Relaxed structures from a DFT study of gaseous WH2Cl; name: chlorodihydridotungsten

They can include metastable forms and fragments. An ion may have rearranged or come apart. Learned potentials proposed many of the starting structures.

The neutral form of WH2Cl (1 Cl, 2 H and 1 W atoms, quartet), relaxed in ωB97X-D3(BJ):
4
pbc="F F F"
W -0.193 -0.24 -0.149
H -0.467 0.893 -1.405
H -1.297 -0.022 1.143
Cl 1.956 -0.631 0.41

The cation of WH2Cl (1 Cl, 2 H and 1 W atoms, charge +1, triplet), relaxed in ωB97X-D3(BJ):
4
pbc="F F F"
W -0.003 0.39 0.138
H -0.403 0.716 -1.462
H -1.283 -0.185 1.062
Cl 1.69 -0.921 0.262

The anion of WH2Cl (1 Cl, 2 H and 1 W atoms, charge -1, quintet), relaxed in ωB97X-D3(BJ):
4
pbc="F F F"
W 0.029 -0.011 0.01
H -0.653 0.633 -1.489
H -1.587 0.111 0.721
Cl 2.212 -0.733 0.758
